Relaxed structures: Pnnm FeSe2(010) on R-3c InF3(11-20)

5 cells of FeSe2(010) on 2 of InF3(11-20), with [102] along [1-100]; the film is strained by +4.2% and −2.0% in the plane and −0.3% along its normal. The learned potential PET-MAD placed the film on the substrate, for up to three pairs of terminations. DFT then relaxed up to 6 Å on each side of the interface, with the rest of the substrate held and the rest of the film rigid, and the same atoms of each slab alone.

The interface (96 F, 40 Fe, 32 In and 80 Se atoms), relaxed in r2SCAN+rVV10:
248
Lattice="-4.4959 7.5689 0 -6.9964 -7.5689 0 0 0 57.6" pbc="T T F"
F -7.961 0.507 6.899
F -2.215 0.507 6.899
F -4.23 -4.435 7.014
F -2.98 3.134 7.014
F -8.934 -1.91 8.065
F -3.188 -1.91 8.065
In -3.671 -3.788 8.742
In -8.453 -0.003 8.689
In -2.707 -0.003 8.689
In -2.421 3.781 8.742
F -6.713 -0.604 9.63
F -0.967 -0.604 9.63
F -8.274 1.872 9.599
F -2.528 1.872 9.599
F -5.405 -3.156 9.666
F -4.154 4.412 9.666
F -8.167 -3.304 10.324
F -9.708 -0.466 10.276
F -3.962 -0.466 10.276
F -6.917 4.265 10.324
F -6.677 -5.664 10.523
F -5.427 1.905 10.523
In -11.457 0.006 11.321
In -5.71 0.006 11.321
In -6.409 -3.778 11.35
In -5.159 3.791 11.35
F -6.06 -1.882 12.114
F -4.81 5.687 12.114
F -4.596 -4.339 12.213
F -7.508 0.559 12.22
F -1.762 0.559 12.22
F -3.346 3.23 12.213
F -7.473 -4.387 13.004
F -10.377 0.6 12.976
F -4.631 0.599 12.976
F -6.223 3.182 13.004
F -8.932 -1.892 13.09
F -3.186 -1.892 13.09
In -3.498 -3.784 13.896
In -8.619 0 13.896
In -2.873 0 13.896
In -2.248 3.784 13.896
F -8.307 1.892 14.701
F -2.561 1.892 14.701
F -5.291 -3.185 14.764
F -6.826 -0.6 14.764
F -1.08 -0.6 14.764
F -4.041 4.384 14.764
F -6.684 -5.677 15.632
F -8.164 -3.185 15.569
F -9.7 -0.6 15.569
F -3.953 -0.6 15.569
F -5.434 1.892 15.632
F -6.914 4.384 15.569
In -6.371 -3.784 16.437
In -5.746 0 16.437
In 0 0 16.437
In -5.121 3.785 16.437
F -6.059 -1.892 17.243
F -4.808 5.677 17.243
F -4.579 -4.384 17.305
F -7.539 0.6 17.305
F -1.793 0.6 17.305
F -3.328 3.185 17.305
F -7.452 -4.384 18.111
F -10.412 0.6 18.111
F -4.666 0.6 18.111
F -6.201 3.185 18.111
F -8.932 -1.892 18.173
F -3.186 -1.892 18.173
In -3.498 -3.784 18.978
In -8.619 0 18.978
In -2.873 0 18.978
In -2.248 3.784 18.978
F -5.291 -3.185 19.846
F -6.826 -0.6 19.846
F -1.08 -0.6 19.846
F -8.307 1.892 19.784
F -2.561 1.892 19.784
F -4.041 4.384 19.846
F -6.684 -5.677 20.714
F -8.164 -3.185 20.652
F -9.7 -0.6 20.652
F -3.953 -0.6 20.652
F -5.434 1.892 20.714
F -6.914 4.384 20.652
In -6.371 -3.784 21.52
In -5.746 0 21.52
In 0 0 21.52
In -5.121 3.785 21.52
F -6.054 -1.899 22.33
F -4.808 5.671 22.313
F -4.626 -4.405 22.438
F -1.848 0.524 22.373
F -7.517 0.563 22.41
F -3.341 3.232 22.472
F -6.264 3.137 23.107
F -7.404 -4.513 23.157
F -10.301 0.465 23.164
F -4.709 0.611 23.197
F -8.749 -1.997 23.317
F -3.295 -1.919 23.371
In -9.115 -3.877 24.109
In -8.517 -0.093 24.084
In -2.962 -0.014 24.102
In -8.019 3.701 24.087
F -1.015 -0.258 24.734
F -8.245 1.787 24.892
F -2.638 1.871 24.943
F -3.816 4.353 25.077
F -6.829 -0.669 25.185
F -5.136 -3.305 25.301
F -6.766 4.163 25.585
F -6.397 -5.737 25.66
F -9.586 -0.724 25.742
F -7.963 -3.428 25.791
F -4.06 -0.465 25.825
F -5.532 1.816 26.027
In -11.371 -0.035 26.448
In -4.994 3.726 26.637
F -5.34 5.807 26.729
In -6.26 -4.041 26.894
In -5.866 -0.076 26.917
F -5.313 -1.936 27.826
F -7.791 -0.371 27.934
F -3.515 2.896 27.88
F -7.012 -6.25 28.029
F -6.356 4.088 28.118
Se -4.409 -4.598 28.979
Se -2.436 -0.053 28.989
Se -3.639 6.108 29.006
Se -7.526 -3.157 29.09
Se -5.617 1.353 29.155
Fe -7.255 -7.117 29.849
Fe -5.366 -2.596 29.842
Fe -8.496 -1.016 29.78
Fe -3.476 1.964 29.81
Fe -6.651 3.455 29.861
Se -8.309 -5.054 30.502
Se -3.17 -1.987 30.46
Se -9.569 1.023 30.479
Se -4.49 4.04 30.514
Se -6.352 -0.525 30.567
Se -5.715 -3.521 31.911
Se -8.931 -1.981 31.875
Se -0.633 -0.498 31.893
Se -3.807 1.023 31.905
Se -7.032 2.537 31.925
Fe -7.895 -4.047 32.625
Fe -2.789 -1.028 32.631
Fe -9.183 2 32.63
Fe -4.095 5.024 32.619
Fe -5.983 0.479 32.656
Se -6.859 -6.117 33.375
Se -4.945 -1.575 33.391
Se -8.155 -0.058 33.384
Se -3.057 2.974 33.379
Se -6.258 4.484 33.383
Se -4.307 -4.603 34.759
Se -7.505 -3.089 34.759
Se -2.408 -0.061 34.759
Se -5.605 1.452 34.759
Se -3.706 5.994 34.759
Fe -7.239 -7.085 35.502
Fe -5.34 -2.544 35.502
Fe -8.537 -1.03 35.502
Fe -3.441 1.998 35.502
Fe -6.638 3.511 35.502
Se -8.272 -5.025 36.246
Se -3.175 -1.998 36.246
Se -6.373 -0.484 36.246
Se -9.57 1.03 36.246
Se -4.473 4.057 36.246
Se -5.724 -3.513 37.621
Se -8.922 -1.999 37.621
Se -0.627 -0.485 37.621
Se -3.825 1.029 37.621
Se -7.023 2.542 37.621
Fe -7.888 -4.057 38.367
Fe -2.791 -1.03 38.367
Fe -5.989 0.484 38.367
Fe -9.186 1.998 38.367
Fe -4.089 5.025 38.367
Se -6.857 -6.118 39.11
Se -4.957 -1.577 39.11
Se -8.155 -0.063 39.11
Se -3.058 2.965 39.11
Se -6.256 4.478 39.11
Se -4.307 -4.603 40.488
Se -7.505 -3.089 40.488
Se -2.408 -0.061 40.488
Se -5.605 1.452 40.488
Se -3.706 5.994 40.488
Fe -7.239 -7.085 41.23
Fe -5.34 -2.544 41.23
Fe -8.537 -1.03 41.23
Fe -3.441 1.998 41.23
Fe -6.638 3.511 41.23
Se -8.272 -5.025 41.974
Se -3.175 -1.998 41.974
Se -6.373 -0.484 41.974
Se -9.57 1.03 41.974
Se -4.473 4.057 41.974
Se -5.724 -3.513 43.349
Se -8.922 -1.999 43.349
Se -0.627 -0.485 43.349
Se -3.825 1.029 43.349
Se -7.023 2.542 43.349
Fe -7.888 -4.057 44.095
Fe -2.791 -1.03 44.095
Fe -5.989 0.484 44.095
Fe -9.186 1.998 44.095
Fe -4.089 5.025 44.095
Se -6.857 -6.118 44.838
Se -4.957 -1.577 44.838
Se -8.155 -0.063 44.838
Se -3.058 2.965 44.838
Se -6.256 4.478 44.838
Se -4.313 -4.598 46.21
Se -7.511 -3.084 46.21
Se -2.414 -0.057 46.21
Se -5.611 1.457 46.21
Se -3.712 5.998 46.21
Fe -7.241 -7.082 46.951
Fe -5.342 -2.541 46.951
Fe -8.539 -1.027 46.951
Fe -3.442 2.001 46.951
Fe -6.64 3.515 46.951
Se -8.277 -5.049 47.69
Se -3.18 -2.021 47.69
Se -6.378 -0.508 47.69
Se -9.576 1.006 47.69
Se -4.479 4.034 47.69
Se -5.718 -3.515 49.133
Se -8.915 -2.002 49.133
Se -0.621 -0.488 49.133
Se -3.818 1.026 49.133
Se -7.016 2.54 49.133
Fe -7.914 -4.16 49.693
Fe -2.817 -1.133 49.693
Fe -6.014 0.381 49.693
Fe -9.212 1.895 49.693
Fe -4.115 4.922 49.693
Se -6.844 -6.065 50.582
Se -4.944 -1.524 50.582
Se -8.142 -0.01 50.582
Se -3.045 3.018 50.582
Se -6.243 4.531 50.582

The strained slab of Pnnm FeSe2(010) alone (40 Fe and 80 Se atoms), relaxed in r2SCAN+rVV10:
120
Lattice="-4.4959 7.5689 0 -6.9964 -7.5689 0 0 0 35.84" pbc="T T F"
Se -7.235 -3.238 7.136
Se -10.433 -1.724 7.136
Se -2.138 -0.21 7.136
Se -5.336 1.304 7.136
Se -8.533 2.818 7.136
Fe -7.008 -7.398 8.007
Fe -5.108 -2.856 8.007
Fe -8.306 -1.343 8.007
Fe -3.209 1.685 8.007
Fe -6.407 3.199 8.007
Se -8.007 -5.268 8.592
Se -2.91 -2.241 8.592
Se -6.108 -0.727 8.592
Se -9.306 0.787 8.592
Se -4.209 3.814 8.592
Se -5.468 -3.764 10.027
Se -8.666 -2.25 10.027
Se -3.569 0.778 10.027
Se -6.766 2.292 10.027
Se -4.867 6.833 10.027
Fe -7.628 -4.285 10.756
Fe -2.531 -1.258 10.756
Fe -5.729 0.256 10.756
Fe -8.926 1.77 10.756
Fe -3.829 4.798 10.756
Se -6.595 -6.341 11.505
Se -4.695 -1.8 11.505
Se -7.893 -0.286 11.505
Se -2.796 2.741 11.505
Se -5.993 4.255 11.505
Se -7.246 -3.319 12.881
Se -2.149 -0.292 12.881
Se -5.347 1.222 12.881
Se -8.544 2.736 12.881
Se -3.447 5.763 12.881
Fe -6.981 -7.316 13.624
Fe -5.081 -2.774 13.624
Fe -8.279 -1.26 13.624
Fe -3.182 1.767 13.624
Fe -6.38 3.281 13.624
Se -8.014 -5.256 14.367
Se -2.917 -2.228 14.367
Se -6.114 -0.714 14.367
Se -9.312 0.799 14.367
Se -4.215 3.827 14.367
Se -5.466 -3.743 15.742
Se -8.663 -2.229 15.742
Se -3.566 0.798 15.742
Se -6.764 2.312 15.742
Se -4.864 6.854 15.742
Fe -7.629 -4.288 16.489
Fe -2.532 -1.26 16.489
Fe -5.73 0.254 16.489
Fe -8.928 1.768 16.489
Fe -3.83 4.795 16.489
Se -6.598 -6.348 17.232
Se -4.699 -1.807 17.232
Se -7.896 -0.293 17.232
Se -2.8 2.734 17.232
Se -5.997 4.248 17.232
Se -7.246 -3.319 18.61
Se -2.149 -0.292 18.61
Se -5.347 1.222 18.61
Se -8.544 2.736 18.61
Se -3.447 5.763 18.61
Fe -6.981 -7.316 19.352
Fe -5.081 -2.774 19.352
Fe -8.279 -1.26 19.352
Fe -3.182 1.767 19.352
Fe -6.38 3.281 19.352
Se -8.014 -5.256 20.096
Se -2.917 -2.228 20.096
Se -6.114 -0.714 20.096
Se -9.312 0.799 20.096
Se -4.215 3.827 20.096
Se -5.466 -3.743 21.471
Se -8.663 -2.229 21.471
Se -3.566 0.798 21.471
Se -6.764 2.312 21.471
Se -4.864 6.854 21.471
Fe -7.629 -4.288 22.217
Fe -2.532 -1.26 22.217
Fe -5.73 0.254 22.217
Fe -8.928 1.768 22.217
Fe -3.83 4.795 22.217
Se -6.598 -6.348 22.96
Se -4.699 -1.807 22.96
Se -7.896 -0.293 22.96
Se -2.8 2.734 22.96
Se -5.997 4.248 22.96
Se -7.252 -3.315 24.332
Se -2.155 -0.287 24.332
Se -5.353 1.227 24.332
Se -8.55 2.741 24.332
Se -3.453 5.768 24.332
Fe -6.982 -7.312 25.073
Fe -5.083 -2.771 25.073
Fe -8.281 -1.257 25.073
Fe -3.184 1.77 25.073
Fe -6.381 3.284 25.073
Se -8.019 -5.279 25.812
Se -2.922 -2.252 25.812
Se -6.119 -0.738 25.812
Se -9.317 0.776 25.812
Se -4.22 3.803 25.812
Se -5.459 -3.746 27.254
Se -8.657 -2.232 27.254
Se -3.56 0.796 27.254
Se -6.757 2.309 27.254
Se -4.858 6.851 27.254
Fe -7.655 -4.391 27.815
Fe -2.558 -1.363 27.815
Fe -5.756 0.151 27.815
Fe -8.953 1.664 27.815
Fe -3.856 4.692 27.815
Se -6.585 -6.295 28.704
Se -4.686 -1.754 28.704
Se -7.883 -0.24 28.704
Se -2.786 2.787 28.704
Se -5.984 4.301 28.704
